Relaxed structures: amorphous Hf44Sc44Y12 oxide

A learned potential made each cell by melting and quenching, and DFT then relaxed it at 0 K.

A cell of the glass, with its volume free (Hf16O62Sc16Y4), relaxed in r2SCAN+rVV10:
98
Lattice="10.7777 0 0 0 10.7777 0 0 0 10.7777" pbc="T T T"
O 3.524 1.353 0.196
O 2.938 3.954 0.165
O 1.7 6.994 0.572
Sc 9.263 4.18 0.674
Hf 3.28 5.878 0.734
Sc 4.316 10.363 0.669
Sc 1.422 2.658 0.822
O 6.291 9.425 0.847
Hf 0.186 9.927 0.759
Hf 4.554 2.9 1.065
Sc 6.458 6.155 1.147
Y 7.824 0.685 1.292
O 2.269 9.919 1.303
O 7.463 4.53 1.62
O 4.609 7.238 1.688
O 9.903 0.381 1.927
O 6.045 1.961 1.931
O 4.86 4.814 1.907
O 10.144 5.371 1.981
O 10.666 8.534 2.256
Hf 0.664 6.668 2.433
O 2.311 5.237 2.593
O 3.31 2.589 2.729
O 7.198 7.132 2.714
O 4.466 10.241 2.733
O 0.686 2.71 2.791
Sc 6.006 8.856 2.823
Sc 6.97 3.509 3.225
Hf 2.598 9.519 3.202
O 7.261 10.311 3.219
O 8.399 2.055 3.338
Hf 4.151 6.143 3.526
O 2.604 7.618 3.502
Sc 10.36 1.233 3.645
Hf 1.98 3.741 3.986
O 0.861 10.271 3.991
Sc 4.143 1.424 4.145
O 0.082 6.931 4.375
Sc 10.14 8.8 4.362
O 5.67 5.011 4.529
O 5.303 7.545 4.515
Hf 7.229 6.469 4.617
O 5.923 2.221 4.675
O 8.17 4.687 4.654
Hf 7.45 0.773 4.763
O 3.207 10.593 4.85
O 3.049 5.479 5.093
O 8.325 8.119 5.125
O 9.276 10.763 5.11
O 2.968 2.62 5.347
O 0.519 4.24 5.363
O 0.513 1.532 5.626
O 6.25 10.395 5.992
Hf 1.562 10.573 6.042
O 8.249 2.28 6.116
Hf 9.417 4.036 6.124
Y 1.26 6.525 6.246
O 0.499 8.848 6.242
Sc 6.039 3.408 6.404
Sc 4.572 6.356 6.425
O 6.68 6.73 6.694
Hf 7.393 8.903 6.753
Sc 9.692 1.096 6.992
Sc 1.549 2.91 6.966
O 3.133 7.474 7.058
O 9.475 5.657 7.22
O 4.735 4.597 7.303
O 3.073 10.721 7.401
O 5.682 1.873 7.619
O 10.359 3.061 7.685
O 8.564 10.315 7.666
O 1.85 4.724 7.812
Sc 5.052 10.733 7.845
O 0.574 0.3 7.879
O 7.379 4.005 7.921
O 5.993 8.988 8.231
O 8.401 7.924 8.342
Y 10.336 8.961 8.364
Hf 7.758 5.992 8.494
O 0.665 7.001 8.454
O 2.609 2.33 8.574
Sc 3.584 4.129 8.882
Sc 0.07 4.996 8.901
Y 2.631 7.853 9.14
Hf 2.207 0.464 9.305
Hf 6.878 2.409 9.261
O 3.779 9.841 9.612
O 3.865 6.095 9.651
O 6.537 0.418 9.759
O 1.138 9.398 9.754
O 9.029 5.347 9.857
Hf 7.239 9.076 9.859
O 5.424 3.444 10.058
O 6.832 6.986 10.115
O 9.131 9.598 10.499
O 0.295 3.846 10.553
O 0.816 1.001 10.723
O 8.291 2.417 10.672

A cell of the glass, with its volume free (Hf16O62Sc16Y4), relaxed in r2SCAN+rVV10:
98
Lattice="10.6114 0 0 0 10.6114 0 0 0 10.6114" pbc="T T T"
Hf 6.168 10.551 0.097
Sc 5.464 7.11 0.253
O 7.528 4.426 0.433
O 7.392 1.693 0.478
O 4.81 3.056 0.519
Hf 1.001 9.077 0.528
Hf 8.951 6.181 0.704
Sc 9.229 0.468 0.972
O 10.029 2.51 1.047
O 2.189 3.671 0.961
O 4.228 5.61 1.078
O 2.693 9.946 1.128
Y 3.084 1.537 1.227
O 7.632 9.79 1.255
O 10.595 5.203 1.435
O 4.991 0.317 1.688
Sc 8.09 3.085 1.933
O 1.482 7.713 2.008
O 10.282 9.599 1.982
Y 2.03 5.59 2.243
O 5.653 8.061 2.151
Hf 4.985 4.005 2.299
O 8.858 7.286 2.463
Sc 3.997 9.362 2.604
O 1.625 1.176 2.83
O 8.931 1.311 2.844
Hf 0.173 2.469 3.029
O 6.459 2.662 3.032
O 6.521 5.141 2.965
Hf 7.606 8.848 3.011
O 3.905 2.519 3.215
Hf 0.041 8.117 3.442
O 9.176 3.909 3.495
O 3.837 5.198 3.602
Sc 5.39 6.627 3.758
O 1.286 3.922 3.918
O 6.772 10.418 4.145
O 1.23 6.398 4.185
O 3.984 7.994 4.286
O 9.178 9.415 4.325
O 3.995 10.545 4.323
Hf 5.455 1.411 4.378
O 6.754 7.885 4.6
Hf 8.727 0.733 4.811
Sc 6.966 3.995 4.751
Hf 10.29 5.114 4.783
O 1.303 8.926 4.836
O 10.538 1.62 4.861
Sc 3.256 3.735 4.895
Y 1.879 0.475 5.003
O 9.688 7.092 5.086
O 7.342 2.041 5.436
O 5.122 3.186 5.393
O 5.938 5.716 5.541
Sc 2.616 7.141 5.532
O 8.448 4.904 5.736
Sc 5.464 9.122 5.709
Sc 7.767 6.845 6.109
O 2.637 2.259 6.312
O 5.409 0.487 6.46
O 3.12 5.055 6.513
Sc 0.002 8.598 6.517
O 0.278 4.604 6.608
O 8.897 0.463 6.858
O 4.351 7.682 6.859
O 0.942 10.555 6.905
O 7.076 8.596 7.129
O 1.608 7.584 7.243
Hf 5.105 5.621 7.412
Sc 7.089 0.895 7.589
Hf 1.743 3.614 7.619
O 9.373 6.98 7.616
Y 8.921 4.422 7.81
Sc 3.963 1.361 7.852
O 7.039 5.802 7.88
O 3.301 10.219 8.189
Hf 10.368 0.583 8.258
O 7.701 2.689 8.321
O 10.021 9.174 8.351
O 0.085 2.689 8.498
O 5.05 3.967 8.608
Hf 3.5 8.343 8.63
Hf 8.223 8.312 8.805
Sc 0.492 6.747 8.874
O 2.821 2.575 9.058
O 1.752 5.013 9.147
O 5.583 1.234 9.166
O 4.369 6.431 9.19
O 7.763 10.27 9.25
O 9.782 5.209 9.627
Hf 6.48 3.088 9.847
O 1.962 7.866 9.807
Sc 3.565 4.446 10.034
O 5.036 8.905 10.002
O 0.194 0.198 10.252
O 7.38 7.208 10.351
O 9.973 7.682 10.403
Sc 0.425 3.824 10.511

A cell of the glass, with its volume free (Hf16O62Sc15Y5), relaxed in r2SCAN+rVV10:
98
Lattice="10.4862 0 0 0 10.4862 0 0 0 10.4862" pbc="T T T"
O 9.031 3.81 0.103
O 6.267 0.796 0.287
O 4.421 6.582 0.258
O 9.602 7.121 0.276
Hf 8.11 5.656 0.374
O 1.843 8.117 0.406
O 1.685 0.371 0.542
Hf 7.565 2.319 0.553
O 7.05 7.267 0.566
Sc 8.449 8.856 0.605
O 6.461 4.197 0.719
O 4.598 9.368 0.746
Sc 2.717 2.211 0.759
O 1.007 5.501 1.021
O 9.437 1.564 1.116
O 3.632 4.087 1.246
Sc 2.954 6.052 1.381
Sc 5.516 7.615 1.615
Hf 10.482 3.797 1.727
Sc 2.759 9.488 1.735
O 7.091 9.355 2.086
Hf 5.619 0.198 2.244
O 3.737 1.024 2.24
O 8.892 5.503 2.285
O 9.786 9.234 2.296
O 6.47 2.182 2.418
Y 0.027 7.089 2.419
O 1.322 2.324 2.455
Hf 5.232 3.998 2.604
Hf 10.372 0.668 2.789
O 4.554 5.971 2.881
O 2.165 7.247 3.066
O 4.43 8.778 3.105
O 9.19 3.074 3.277
O 1.746 10.176 3.368
O 0.675 4.74 3.493
O 6.844 7.174 3.501
O 8.783 0.639 3.938
Sc 2.721 1.65 3.942
O 3.837 3.355 3.91
O 6.101 0.227 4.244
O 6.534 4.316 4.168
Sc 8.09 5.749 4.229
Y 8.028 9.142 4.236
Sc 7.396 2.122 4.336
Y 2.57 5.181 4.473
Hf 5.123 7.421 4.518
O 9.501 7.421 4.479
Sc 2.204 8.61 4.643
O 0.677 1.579 4.804
Hf 10.301 3.461 4.938
O 4.388 5.893 5.592
O 9.64 5.285 5.716
O 3.894 8.646 5.699
O 1.87 6.82 5.788
O 6.445 8.322 5.813
O 0.702 9.198 5.831
O 3.232 0.878 5.9
O 5.934 2.376 5.869
O 8.524 2.967 5.945
O 1.564 3.911 5.925
Sc 5.445 10.17 6.072
Hf 5.653 4.375 6.334
O 7.236 5.777 6.262
Sc 1.228 0.577 6.417
Hf 10.458 7.237 6.395
O 7.694 0.083 6.536
O 8.816 8.029 7.271
Sc 7.278 1.879 7.351
O 3.97 3.737 7.402
Hf 8.691 4.682 7.482
Y 3.419 7.135 7.502
Hf 6.816 7.374 7.743
Hf 3.717 1.797 7.821
O 5.523 0.784 7.89
Sc 1.486 4.071 7.906
O 0.144 0.282 8.049
O 10.007 3.218 8.045
O 6.816 3.748 8.004
O 10.484 5.726 7.994
O 5.308 5.966 7.964
O 5.094 8.498 8.049
O 1.757 2.039 8.059
Sc 8.77 9.841 8.118
O 1.298 7.959 8.217
O 3.202 10.263 8.764
O 7.914 5.976 8.854
O 2.526 5.503 8.988
O 8.25 1.507 9.181
O 7.22 9.08 9.204
Hf 5.28 9.943 9.421
Hf 10.287 1.835 9.47
Hf 1.374 9.568 9.469
Y 4.682 4.588 9.579
O 4.056 2.372 9.731
Sc 0.819 6.547 9.679
O 9.84 9.767 9.976
O 1.054 3.082 10.447

A cell of the glass, with its volume free (Hf16O62Sc16Y4), relaxed in r2SCAN+rVV10:
98
Lattice="10.813 0 0 0 10.813 0 0 0 10.813" pbc="T T T"
O 2.613 6.768 0.107
O 6.142 8.213 0.058
Y 9.258 4.62 0.225
Hf 10.701 10.44 0.254
O 1.81 0.661 0.511
O 3.185 4.098 0.496
O 4.346 1.096 0.588
O 7.401 5.721 0.631
O 0.789 8.61 0.732
O 3.734 9.18 0.765
O 0.566 4.067 1.05
O 9.068 9.22 1.104
Y 6.358 1.813 1.306
O 5.563 4.077 1.341
Sc 0.662 2.036 1.728
O 6.877 10.275 1.657
Sc 10.034 7.555 1.804
Hf 2.463 8.027 1.913
Sc 5.795 8.489 2.132
O 10.627 0.158 2.233
O 8.366 1.471 2.167
O 9.504 5.674 2.283
Sc 3.785 3.751 2.45
Y 3.516 0.414 2.635
Sc 6.755 5.362 2.574
O 4.221 7.172 2.551
O 2.352 2.279 2.693
O 0.915 7.053 2.767
Hf 8.639 10.381 2.85
Hf 0.531 5.069 2.993
O 4.977 2.164 3.211
O 2.139 9.538 3.161
O 2.544 5.064 3.368
O 7.023 7.285 3.42
O 5.03 9.771 3.353
O 10.688 3.117 3.453
O 7.405 3.829 3.535
O 9.594 8.53 3.679
Sc 8.769 2.473 3.824
O 5.067 4.8 3.906
Sc 3.842 6.262 4.385
O 9.528 0.493 4.546
Y 0.6 9.502 4.642
O 7.366 9.77 4.612
O 7.12 1.61 4.869
Hf 5.792 3.079 4.869
O 0.366 5.321 4.978
Hf 8.133 7.884 5.116
O 3.726 0.141 5.177
Hf 5.306 9.63 5.29
O 3.951 8.19 5.446
Sc 0.308 3.404 5.457
O 9.228 2.889 5.788
O 1.297 7.684 5.909
Hf 8.226 0.533 6.136
O 6.674 4.476 6.203
O 8.915 6.292 6.286
O 6.462 7.733 6.321
O 9.198 9.376 6.357
O 4.675 2.266 6.485
O 4.104 5.883 6.471
O 1.515 2.37 6.619
O 1.275 10.43 6.632
Hf 2.877 0.984 6.692
Hf 0.101 6.36 6.839
O 6.269 10.696 6.894
Sc 2.973 7.504 7.076
Hf 8.508 4.139 7.249
Hf 5.94 6.011 7.25
O 10.672 4.38 7.271
O 9.763 1 7.66
O 7.492 2.229 7.66
Hf 10.474 9.891 7.864
Hf 5.711 1.456 8.139
O 10.485 7.879 8.198
O 1.695 6.221 8.341
Sc 0.265 2.595 8.351
O 3.64 0.815 8.589
O 7.367 5.179 8.603
O 3.342 8.584 8.81
O 9.407 3.467 9.017
O 5.035 6.03 9.148
O 5.131 3.039 9.35
O 1.808 3.285 9.298
O 1.08 9.912 9.371
Sc 8.559 1.62 9.496
O 9.206 10.197 9.569
Sc 1.061 7.753 9.653
O 6.737 0.6 9.797
Sc 3.016 10.374 10.146
Sc 3.437 2.45 10.241
Sc 4.366 7.587 10.194
Hf 6.169 4.606 10.26
Hf 1.686 5.009 10.345
O 10.759 6.207 10.519
O 10.314 1.621 10.59
Sc 7.447 9.653 10.628
O 7.565 3.08 10.689

A cell of the glass, with its volume free (Hf16O65Sc17Y5), relaxed in r2SCAN+rVV10:
103
Lattice="10.9369 0 0 0 10.9369 0 0 0 10.9369" pbc="T T T"
Hf 0.606 4.112 0.012
O 8.421 3.491 0.095
Hf 4.037 2.468 0.234
O 8.203 10.408 0.382
Sc 7.546 1.483 0.451
O 3.451 0.401 0.634
O 6.014 2.769 0.644
Sc 6.613 7.908 0.578
O 10.544 5.731 0.824
Sc 1.338 7.104 0.918
O 10.199 8.079 0.909
Hf 10.094 10.071 0.938
O 7.971 6.42 0.998
O 4.859 8.918 1.085
O 0.537 0.511 1.39
O 0.203 3.426 1.864
O 6.123 0.564 1.971
O 8.844 1.415 2.038
Sc 9.101 3.473 2.065
O 3.997 3.227 2.189
O 2.268 8.839 2.286
O 7.394 8.589 2.359
Sc 3.879 10.187 2.355
O 2.222 6.024 2.509
Hf 9.132 7.21 2.61
O 7.187 3.687 2.774
O 9.701 9.905 2.945
Sc 7.758 10.673 2.921
Hf 5.729 2.307 2.965
O 9.118 5.219 3.19
O 5.621 6.216 3.182
Sc 3.855 5.033 3.299
Y 10.765 0.968 3.446
O 0.042 7.129 3.514
Y 0.322 4.785 3.821
Hf 1.941 7.663 3.817
Hf 6.172 8.026 4.017
O 4.68 9.387 4.048
O 4.417 1.163 4.066
Hf 7.147 5.114 4.143
O 1.801 0.657 4.232
O 9.93 2.922 4.199
O 7.09 1.354 4.295
O 7.955 7.011 4.291
O 2.355 4.016 4.436
O 5.245 3.959 4.605
O 7.244 9.747 4.719
Sc 2.911 2.205 4.919
O 3.34 6.483 4.887
Sc 5.664 0.087 5.252
O 2.126 8.748 5.414
O 9.598 0.411 5.518
Sc 8.566 2.282 5.49
O 7.461 4.163 5.906
O 5.895 7.534 5.937
O 0.662 5.448 5.977
Sc 2.061 10.597 5.988
Sc 2.812 5.054 6.239
Hf 8.549 9.599 6.331
Y 3.901 8.07 6.553
O 4.054 10.478 6.567
O 1.607 1.616 6.652
O 5.92 1.649 6.703
O 3.61 3.149 6.655
Hf 5.642 3.673 6.809
O 8.625 7.783 6.964
O 0.697 10.006 7.243
O 9.41 2.54 7.276
O 4.674 5.485 7.375
O 6.82 10.021 7.372
Sc 10.608 0.869 7.472
O 2.155 7.044 7.766
Hf 0.487 5.865 7.885
Y 6.809 7.158 7.971
O 9.272 10.388 8.045
Sc 5.05 0.465 8.072
O 1.986 4.515 8.215
Hf 2.321 2.549 8.305
O 6.55 3.621 8.66
O 4.69 8.181 8.685
Sc 1.154 8.922 8.83
Sc 8.623 3.319 8.887
O 0.581 1.739 9.08
O 4.027 1.852 9.091
O 10.709 7.365 9.071
O 2.693 10.407 9.138
O 7.939 5.553 9.224
O 10.38 4.68 9.291
Hf 7.743 10.277 9.277
Y 3.619 6.126 9.431
O 7.975 1.363 9.451
O 7.821 8.219 9.821
O 5.736 10.541 9.771
Hf 4.036 9.398 10.219
O 0.216 10.041 10.17
O 4.439 4.235 10.272
Hf 9.314 6.57 10.329
O 2.491 8.033 10.424
Hf 6.449 4.57 10.475
O 5.661 6.442 10.469
Sc 1.536 0.601 10.613
O 2.107 2.734 10.654
O 1.945 5.514 10.769

A cell of the glass, with its volume free (Hf16O62Sc16Y4), relaxed in r2SCAN+rVV10:
98
Lattice="10.7121 0 0 0 10.7121 0 0 0 10.7121" pbc="T T T"
O 9.613 6.06 0.143
Hf 3.345 5.677 0.212
O 6.849 10.111 0.193
O 6.758 7.39 0.286
Hf 1.629 10.45 0.306
Sc 9.319 1.932 0.368
O 1.931 4.113 0.528
Sc 0.192 7.761 0.647
O 3.825 9.85 0.643
Hf 3.744 2.851 0.768
O 10.081 3.79 0.961
Hf 5.379 0.214 1.248
O 4.325 7.109 1.189
O 7.365 4.432 1.742
Hf 7.752 8.747 1.661
O 4.272 4.624 1.784
O 1.07 9.293 1.782
O 8.066 1.44 2.004
O 5.252 2.066 1.966
Hf 9.097 5.444 2.057
Sc 5.812 6.013 2.202
Sc 0.985 3.68 2.333
O 10.464 7.03 2.422
O 5.982 9.491 2.55
O 2.719 2.539 2.565
O 7.727 6.925 2.626
O 0.192 1.789 2.734
O 9.165 9.544 2.842
Hf 6.86 2.9 2.946
O 10.137 4.538 3.426
Hf 0.242 8.652 3.55
Sc 9.342 0.779 3.621
O 2.102 4.993 3.556
Sc 3.825 4.053 3.949
O 5.948 4.543 3.916
O 5.244 7.039 3.861
Sc 4.367 8.775 3.85
Sc 1.758 1.356 4.029
O 2.349 8.161 4.061
O 8.369 2.69 4.3
O 0.464 10.467 4.437
O 3.243 10.656 4.498
O 5.84 1.858 4.627
Sc 1.996 6.339 5.045
O 3.129 2.448 5.087
Sc 6.761 6.284 5.1
Sc 9.841 3.886 5.276
O 8.382 0.315 5.408
O 8.174 7.737 5.422
O 0.237 7.75 5.369
O 5.248 9.332 5.647
O 0.505 2.275 5.751
O 3.498 5.089 5.819
O 8.439 5.233 5.782
Hf 4.403 0.985 5.851
Hf 7.37 2.013 5.984
O 0.476 5.247 6.065
Y 1.759 9.552 6.074
Y 7.434 9.431 6.514
Hf 9.597 6.733 6.568
Y 2.089 3.635 6.716
O 5.772 6.649 6.811
O 2.734 7.7 6.848
O 9.027 2.744 6.942
O 6.173 0.744 7.122
O 6.631 3.468 7.208
Sc 4.682 8.215 7.264
O 3.357 10.611 7.316
O 4.1 2.588 7.394
O 0.284 10.36 7.436
Hf 10.506 1.546 7.66
Y 5.071 4.74 7.875
O 0.109 7.66 8.04
O 8.411 7.98 8.014
O 1.585 2.11 8.218
O 8.525 0.02 8.285
Sc 8.116 3.765 8.535
O 1.749 5.124 8.532
O 9.457 5.42 8.468
Hf 1.89 7.145 8.6
O 5.771 9.232 8.641
Sc 3.371 1.361 8.704
Sc 9.956 9.417 8.902
Hf 6.719 0.507 9.117
O 6.887 5.283 9.173
O 3.944 7.021 9.244
O 10.083 2.94 9.271
Hf 8.133 6.761 9.564
O 7.701 2.131 9.825
O 1.408 8.951 9.767
O 4.208 4.141 9.911
Hf 0.223 4.638 9.921
O 5.038 1.286 10.11
O 10.518 0.378 10.362
Sc 5.041 8.321 10.433
O 1.491 6.496 10.598
O 2.526 1.467 10.655
O 9.135 8.547 10.709
